Relaxed crystal structures

TlTaS2 (P63/mmc), relaxed in PBEsol:
{"group": "P6_3/mmc", "cell": {"a": 3.331, "c": 16.622}, "sites": [["Tl", "2a", 0, 0, 0], ["Ta", "2b", 0, 0, 0.25], ["S", "4f", "1/3", "2/3", 0.1569]]}
